Relaxed structures: P63/mmc Hf(10-11) on C2/c SrGa4O7(110)

5 cells of Hf(10-11) on 2 of SrGa4O7(110), with [11-2-3] along [001]; the film is strained by +4.0% and −4.3% in the plane and −0.3% along its normal. The learned potential PET-MAD placed the film on the substrate, for up to three pairs of terminations. DFT then relaxed up to 6 Å on each side of the interface, with the rest of the substrate held and the rest of the film rigid, and the same atoms of each slab alone.

The interface (Ga48Hf50O84Sr12), relaxed in r2SCAN+rVV10:
194
Lattice="5.7054 0 0 2.0607 15.8983 0 0 0 48" pbc="T T F"
O 3.195 6.52 7.436
O 7.078 14.469 7.436
O 2.529 2.22 7.993
Ga 4.669 5.745 7.993
O 6.412 10.169 7.993
Ga 2.847 13.694 7.993
O 5.959 6.934 8.224
O 4.137 14.883 8.224
Sr 0.565 1.06 8.28
Sr 4.448 9.009 8.28
O 4.756 4.141 8.787
Ga 1.947 6.577 8.8
O 2.934 12.09 8.787
Ga 5.83 14.526 8.8
Ga 3.015 3.324 9.249
Ga 6.898 11.273 9.249
O 1.885 4.855 9.591
O 5.768 12.804 9.591
O 2.74 7.88 9.796
O 6.623 15.83 9.796
Ga 5.981 4.125 10.248
Ga 4.159 12.074 10.248
O 0.599 2.353 10.431
O 4.482 10.303 10.431
O 3.471 2.747 10.945
O 1.649 10.697 10.945
Ga 3.882 0.977 11.096
Ga 2.06 8.927 11.096
O 2.228 0.22 11.619
O 5.299 5.146 11.553
O 6.111 8.169 11.619
O 3.477 13.095 11.553
Ga 1.033 1.594 12.029
Ga 4.916 9.543 12.029
Ga 6.008 6.524 12.489
Ga 4.186 14.473 12.489
O 5.073 0.902 12.557
O 3.25 8.851 12.557
Sr 3.487 4.218 13.007
Sr 1.665 12.167 13.007
O 1.963 6.194 13.187
O 5.846 14.143 13.187
O 1.678 2.572 13.391
O 5.561 10.521 13.391
Ga 3.156 7.468 13.816
Ga 7.039 15.417 13.816
O 4.816 6.7 13.898
O 2.993 14.649 13.898
O 5.011 3.738 14.933
O 3.189 11.687 14.933
Ga 0.966 2.971 15.016
Ga 4.849 10.92 15.016
O 2.443 7.866 15.441
O 6.326 15.815 15.441
O 2.158 4.244 15.645
O 6.041 12.193 15.645
Sr 6.34 6.221 15.824
Sr 4.517 14.17 15.824
O 0.871 1.587 16.274
Ga 3.818 3.914 16.343
O 4.754 9.537 16.274
Ga 1.996 11.864 16.343
Ga 4.911 0.877 16.82
Ga 3.089 8.827 16.82
O 3.724 2.271 17.236
O 1.901 10.22 17.236
O 4.531 5.318 17.253
O 2.709 13.268 17.253
Ga 2.058 1.523 17.728
Ga 5.941 9.472 17.728
O 6.34 7.697 17.901
O 4.517 15.646 17.901
O 5.309 0.131 18.44
O 3.487 8.081 18.44
Ga 3.885 6.306 18.613
Ga 2.063 14.255 18.613
O 1.413 2.51 19.088
O 2.22 5.557 19.104
O 5.296 10.459 19.088
O 6.103 13.506 19.104
Ga 1.033 6.951 19.52
Ga 4.916 14.9 19.52
Ga 2.125 3.914 19.997
Ga 6.008 11.864 19.997
O 5.073 6.241 20.066
O 3.25 14.19 20.066
Sr 5.309 1.608 20.516
Sr 3.487 9.557 20.516
O 3.785 3.584 20.696
O 1.963 11.534 20.696
O 1.678 7.912 20.899
O 5.561 15.861 20.899
Ga 4.978 4.858 21.325
Ga 3.155 12.807 21.325
O 0.933 4.09 21.407
O 4.816 12.039 21.407
O 1.128 1.129 22.442
O 5.011 9.078 22.442
Ga 2.788 0.361 22.524
Ga 6.671 8.31 22.524
O 4.265 5.256 22.949
O 2.443 13.206 22.949
O 3.981 1.635 23.153
O 2.158 9.584 23.153
Sr 2.457 3.611 23.333
Sr 6.34 11.56 23.333
Ga 5.643 1.326 23.828
O 6.598 6.944 23.81
Ga 3.814 9.239 23.857
O 4.761 14.968 23.867
Ga 4.926 6.191 24.312
Ga 3.103 14.173 24.305
O 0.563 2.811 24.639
O 3.769 7.61 24.84
O 4.473 10.623 24.821
O 7.67 15.609 24.77
Ga 2.048 6.852 25.288
Ga 6.003 14.9 25.272
O 6.349 13.122 25.393
O 2.621 5.122 25.463
O 5.478 5.486 25.907
O 3.475 13.363 25.869
Ga 5.843 3.713 26.124
Ga 3.731 11.572 26.173
O 1.399 7.935 26.604
O 2.018 10.901 26.688
O 5.519 15.893 26.737
O 4.274 3.003 26.912
Ga 6.566 12.353 27.034
Ga 2.975 4.378 27.116
O 1.46 3.336 27.356
Sr 4.924 7.359 27.433
O 4.924 11.684 27.573
Ga 4.253 1.307 27.706
Ga 1.908 9.319 27.663
Sr 3.582 14.818 27.807
O 3.454 5.63 28.338
O 3.593 9.125 28.328
O 7.399 13.34 28.312
O 0.192 0.888 28.531
Ga 0.816 2.774 29.058
O 6.794 9.068 29.444
O 3.526 1.407 29.468
Ga 4.458 11.875 29.52
Hf 3.398 6.028 30.3
Hf 3.176 9.129 30.284
Hf 1.815 12.941 30.265
Hf 4.852 0.055 30.517
Hf 4.044 3.157 30.686
Hf 6.302 7.297 30.993
Hf 6.064 10.355 31.025
Hf 2.001 0.947 31.054
Hf 1.187 4.198 31.211
Hf 4.77 13.881 31.221
Hf 3.448 11.411 32.693
Hf 4.327 8.371 32.942
Hf 5.6 1.908 32.97
Hf 4.894 5.15 33.015
Hf 2.625 14.674 32.975
Hf 2.106 6.133 33.412
Hf 6.301 12.352 33.445
Hf 5.556 15.67 33.431
Hf 2.791 2.904 33.489
Hf 1.454 9.232 33.457
Hf 1.496 0.749 35.384
Hf 0.768 3.928 35.384
Hf 5.744 7.108 35.384
Hf 5.015 10.288 35.384
Hf 4.286 13.467 35.384
Hf 4.383 1.668 35.826
Hf 3.654 4.847 35.826
Hf 2.925 8.027 35.826
Hf 2.196 11.207 35.826
Hf 7.172 14.386 35.826
Hf 2.325 2.699 37.79
Hf 1.596 5.879 37.79
Hf 6.572 9.058 37.79
Hf 5.843 12.238 37.79
Hf 5.114 15.418 37.79
Hf 0.234 0.505 38.302
Hf 5.21 3.685 38.302
Hf 4.481 6.865 38.302
Hf 3.752 10.044 38.302
Hf 3.024 13.224 38.302
Hf 3.782 1.415 40.137
Hf 3.053 4.594 40.137
Hf 2.324 7.774 40.137
Hf 1.595 10.954 40.137
Hf 6.572 14.133 40.137
Hf 1.002 2.397 40.567
Hf 5.978 5.576 40.567
Hf 5.249 8.756 40.567
Hf 4.52 11.936 40.567
Hf 3.791 15.115 40.567

The strained slab of P63/mmc Hf(10-11) alone (Hf50), relaxed in r2SCAN+rVV10:
50
Lattice="5.7054 0 0 2.0607 15.8983 0 0 0 23.04" pbc="T T F"
Hf 4.78 0.075 6.542
Hf 4.051 3.255 6.542
Hf 3.322 6.435 6.542
Hf 2.593 9.614 6.542
Hf 1.864 12.794 6.542
Hf 1.995 1.082 6.954
Hf 1.266 4.262 6.954
Hf 6.242 7.442 6.954
Hf 5.513 10.621 6.954
Hf 4.784 13.801 6.954
Hf 5.557 1.944 8.853
Hf 4.828 5.124 8.853
Hf 4.099 8.303 8.853
Hf 3.37 11.483 8.853
Hf 2.641 14.663 8.853
Hf 2.752 2.939 9.299
Hf 2.023 6.119 9.299
Hf 1.294 9.298 9.299
Hf 6.27 12.478 9.299
Hf 5.541 15.658 9.299
Hf 1.46 0.789 11.295
Hf 0.731 3.968 11.295
Hf 5.707 7.148 11.295
Hf 4.978 10.328 11.295
Hf 4.249 13.507 11.295
Hf 4.346 1.708 11.737
Hf 3.617 4.887 11.737
Hf 2.888 8.067 11.737
Hf 2.159 11.247 11.737
Hf 7.136 14.426 11.737
Hf 2.288 2.739 13.7
Hf 1.559 5.919 13.7
Hf 6.536 9.098 13.7
Hf 5.807 12.278 13.7
Hf 5.078 15.458 13.7
Hf 0.197 0.546 14.212
Hf 5.174 3.725 14.212
Hf 4.445 6.905 14.212
Hf 3.716 10.085 14.212
Hf 2.987 13.264 14.212
Hf 3.746 1.455 16.048
Hf 3.017 4.634 16.048
Hf 2.288 7.814 16.048
Hf 1.559 10.994 16.048
Hf 6.535 14.173 16.048
Hf 0.965 2.437 16.477
Hf 5.942 5.617 16.477
Hf 5.213 8.796 16.477
Hf 4.484 11.976 16.477
Hf 3.755 15.155 16.477
